Relaxed structures from a DFT study of interstitial Si in Pd2Si (P-62m)

They can include metastable forms and reference structures, such as a clean host or a free molecule. Learned potentials proposed many of the starting structures, and made any amorphous part.

A periodic cell (Pd90Si46), relaxed in r2SCAN:
136
Lattice="0 -11.2088 0 9.7071 5.6044 0 0 0 17.506" pbc="T T T"
Si -0.001 -3.749 0.011
Pd 1.87 -7.796 1.722
Pd 5.762 -5.953 1.708
Si 3.228 -5.627 1.736
Pd 2.084 -3.382 1.75
Pd 8.733 -3.261 1.708
Pd 4.916 -2.034 1.708
Pd 2.568 -0.106 1.722
Pd 8.982 -0.134 1.75
Si 0.011 -0.015 1.736
Si 6.466 -0.003 1.736
Pd 5.266 2.258 1.722
Pd 8.346 3.477 1.75
Si 6.471 -3.75 2.095
Pd 0.934 -9.808 3.48
Si 0.032 -7.462 3.479
Pd 3.992 -7.134 3.48
Pd 1.526 -5.564 3.482
Pd 7.886 -5.414 3.481
Pd 4.321 -4.143 3.482
Si -0.001 -3.749 3.482
Si 3.198 -1.865 3.48
Pd 7.205 -1.692 3.481
Pd 0.807 -1.52 3.482
Pd 4.779 0.089 3.48
Pd 7.371 1.44 3.482
Si 3.235 1.855 3.478
Si 6.475 3.683 3.479
Si 6.471 -3.749 4.894
Pd 1.87 -7.797 5.24
Si 3.228 -5.628 5.226
Pd 2.087 -3.382 5.214
Pd 2.569 -0.105 5.24
Pd 8.981 -0.137 5.214
Si 0.011 -0.014 5.226
Si 6.465 -0.003 5.226
Pd 5.266 2.258 5.239
Pd 8.344 3.479 5.213
Pd 5.762 -5.957 5.252
Pd 8.737 -3.26 5.253
Pd 4.913 -2.032 5.253
Pd 0.925 -9.798 7.012
Si 0.029 -7.463 7.042
Pd 4.005 -7.132 7.012
Pd 1.524 -5.567 6.965
Pd 7.954 -5.508 6.979
Pd 4.205 -4.155 6.979
Si -0.001 -3.75 6.952
Si 3.2 -1.867 7.042
Pd 7.252 -1.586 6.979
Pd 0.81 -1.521 6.965
Pd 4.774 0.077 7.012
Pd 7.37 1.443 6.965
Si 3.235 1.855 7.03
Si 6.476 3.686 7.042
Si 6.47 -3.75 7.697
Si 3.214 -5.617 8.731
Pd 2.009 -3.391 8.72
Pd 9.012 -0.065 8.72
Si 0.009 -0.032 8.731
Si 6.481 0.005 8.731
Pd 8.39 3.416 8.719
Pd 1.876 -7.784 8.752
Pd 5.762 -5.805 8.756
Pd 8.604 -3.336 8.756
Pd 5.045 -2.108 8.756
Pd 2.555 -0.107 8.752
Pd 5.274 2.247 8.752
Pd 0.895 -9.773 10.504
Si 0.017 -7.471 10.526
Pd 4.042 -7.118 10.504
Pd 1.526 -5.574 10.482
Pd 7.987 -5.584 10.478
Pd 4.124 -4.146 10.478
Si -0.001 -3.75 10.469
Si 3.213 -1.874 10.526
Pd 0.816 -1.516 10.482
Pd 7.301 -1.519 10.478
Pd 4.768 0.038 10.504
Pd 7.363 1.445 10.482
Si 3.235 1.855 10.518
Si 6.475 3.7 10.526
Si 6.471 -3.75 10.648
Pd 1.897 -7.784 12.235
Pd 5.771 -5.681 12.235
Si 3.224 -5.607 12.234
Pd 1.988 -3.391 12.234
Pd 8.493 -3.39 12.235
Pd 5.148 -2.178 12.234
Pd 2.544 -0.089 12.235
Si 6.486 -0.01 12.234
Pd 9.022 -0.047 12.234
Pd 5.264 2.228 12.235
Pd 8.401 3.398 12.234
Si 9.702 5.576 12.234
Si 6.471 -3.75 13.84
Si 0.016 -7.471 13.946
Si 3.213 -1.874 13.946
Si 6.475 3.701 13.946
Pd 0.893 -9.772 13.966
Pd 4.044 -7.118 13.966
Pd 1.526 -5.574 13.985
Pd 7.987 -5.585 13.99
Pd 4.122 -4.145 13.99
Si -0.001 -3.75 13.996
Pd 0.816 -1.515 13.986
Pd 7.302 -1.518 13.99
Pd 4.767 0.036 13.966
Pd 7.363 1.445 13.986
Si 3.235 1.855 13.953
Pd 1.877 -7.784 15.716
Pd 5.762 -5.794 15.713
Si 3.214 -5.617 15.737
Pd 2.006 -3.391 15.748
Pd 8.595 -3.341 15.713
Pd 5.054 -2.114 15.713
Pd 2.554 -0.106 15.716
Pd 9.014 -0.062 15.748
Si 0.009 -0.032 15.737
Si 6.482 0.004 15.737
Pd 5.273 2.245 15.716
Pd 8.393 3.413 15.748
Si 6.471 -3.749 16.809
Si 0.028 -7.463 17.424
Si 3.201 -1.868 17.424
Si 3.235 1.855 17.437
Si 6.475 3.687 17.424
Pd 0.924 -9.797 17.455
Pd 4.007 -7.132 17.455
Pd 1.524 -5.567 17.503
Pd 7.958 -5.515 17.488
Pd 4.198 -4.155 17.489
Pd 7.256 -1.579 17.489
Pd 0.811 -1.52 17.503
Pd 4.774 0.075 17.455
Pd 7.37 1.443 17.503

A periodic cell (Pd90Si46), relaxed in r2SCAN:
136
Lattice="0 -11.2088 0 9.7071 5.6044 0 0 0 17.506" pbc="T T T"
Pd 0.948 -9.738 0.026
Pd 4.006 -7.162 0.026
Pd 7.981 -5.546 0.041
Pd 4.12 -4.14 0.041
Pd 7.269 -1.499 0.041
Pd 4.708 0.11 0.026
Si 6.457 -3.729 0.054
Pd 1.667 -7.617 1.751
Pd 5.732 -5.718 1.793
Si 3.216 -5.586 1.78
Si 9.686 -5.606 1.78
Pd 8.541 -3.361 1.793
Pd 2.017 -3.326 1.765
Pd 5.096 -2.107 1.793
Pd 2.512 -0.328 1.752
Pd 9.026 -0.085 1.765
Si 6.468 0.006 1.78
Pd 5.483 2.364 1.751
Pd 8.328 3.434 1.765
Si 3.221 -9.333 2.142
Pd 1.072 -9.726 3.525
Si 6.489 -7.441 3.522
Pd 3.955 -7.275 3.525
Pd 1.529 -5.494 3.523
Pd 7.984 -5.543 3.525
Pd 4.122 -4.144 3.525
Si 6.457 -3.729 3.523
Si 3.225 -1.9 3.523
Si 9.656 -1.844 3.523
Pd 0.743 -1.509 3.523
Pd 7.265 -1.499 3.525
Pd 4.636 0.211 3.525
Pd 7.391 1.422 3.523
Si 9.692 1.876 3.521
Si 3.221 -9.333 4.94
Pd 1.664 -7.615 5.296
Pd 5.731 -5.72 5.257
Si 3.215 -5.586 5.269
Si 9.686 -5.607 5.269
Pd 8.544 -3.361 5.257
Pd 2.016 -3.325 5.283
Pd 5.095 -2.104 5.257
Pd 2.512 -0.332 5.296
Pd 9.026 -0.084 5.283
Si 6.469 0.007 5.269
Pd 5.487 2.366 5.296
Pd 8.328 3.433 5.283
Pd 0.956 -9.738 7.023
Pd 4.002 -7.169 7.022
Pd 7.981 -5.546 7.008
Pd 4.121 -4.141 7.008
Si 6.457 -3.728 6.995
Pd 7.268 -1.499 7.008
Pd 4.704 0.117 7.023
Si 6.486 -7.442 7.086
Pd 1.524 -5.506 7.056
Si 3.226 -1.897 7.085
Si 9.658 -1.846 7.086
Pd 0.755 -1.507 7.056
Pd 7.383 1.432 7.056
Si 9.692 1.876 7.073
Si 3.221 -9.333 7.742
Pd 1.795 -7.691 8.8
Si 3.232 -5.579 8.775
Pd 5.762 -5.649 8.763
Si 9.671 -5.596 8.774
Pd 8.466 -3.37 8.763
Pd 2.024 -3.337 8.796
Pd 5.141 -2.167 8.763
Pd 2.512 -0.18 8.799
Pd 9.012 -0.086 8.796
Si 6.467 -0.011 8.775
Pd 5.355 2.29 8.8
Pd 8.334 3.446 8.796
Pd 0.874 -9.729 10.521
Pd 4.051 -7.103 10.521
Pd 7.983 -5.553 10.525
Pd 1.518 -5.546 10.547
Pd 4.114 -4.138 10.525
Si 6.457 -3.729 10.512
Pd 0.793 -1.493 10.547
Pd 7.273 -1.495 10.525
Pd 4.737 0.042 10.521
Pd 7.352 1.457 10.547
Si 6.474 -7.45 10.57
Si 3.225 -1.883 10.569
Si 9.67 -1.853 10.57
Si 9.692 1.876 10.562
Si 3.221 -9.333 10.693
Pd 1.898 -7.761 12.278
Si 3.236 -5.593 12.278
Pd 5.773 -5.63 12.277
Si 9.682 -5.585 12.277
Pd 2.015 -3.355 12.278
Pd 8.445 -3.37 12.277
Pd 5.152 -2.186 12.277
Pd 2.522 -0.055 12.278
Pd 9.001 -0.069 12.278
Si 6.452 -0.007 12.277
Pd 5.243 2.235 12.278
Pd 8.354 3.446 12.278
Si 3.221 -9.333 13.885
Pd 0.873 -9.728 14.034
Si 6.474 -7.45 13.989
Pd 4.053 -7.101 14.034
Pd 7.983 -5.553 14.029
Pd 1.518 -5.548 14.01
Pd 4.113 -4.138 14.029
Si 6.457 -3.729 14.041
Si 3.226 -1.883 13.989
Si 9.671 -1.853 13.989
Pd 0.794 -1.492 14.009
Pd 7.274 -1.494 14.029
Pd 4.738 0.04 14.034
Pd 7.351 1.458 14.009
Si 9.692 1.876 13.997
Pd 1.805 -7.697 15.756
Si 3.232 -5.579 15.78
Pd 5.764 -5.645 15.791
Si 9.672 -5.596 15.78
Pd 8.463 -3.37 15.791
Pd 2.024 -3.338 15.759
Pd 5.143 -2.17 15.791
Pd 2.513 -0.168 15.756
Pd 9.011 -0.085 15.759
Si 6.466 -0.011 15.78
Pd 5.346 2.284 15.756
Pd 8.335 3.446 15.759
Si 3.221 -9.333 16.855
Si 6.486 -7.443 17.467
Pd 1.524 -5.508 17.498
Si 3.226 -1.896 17.467
Si 9.659 -1.847 17.467
Pd 0.757 -1.506 17.499
Pd 7.382 1.433 17.499
Si 9.692 1.876 17.48
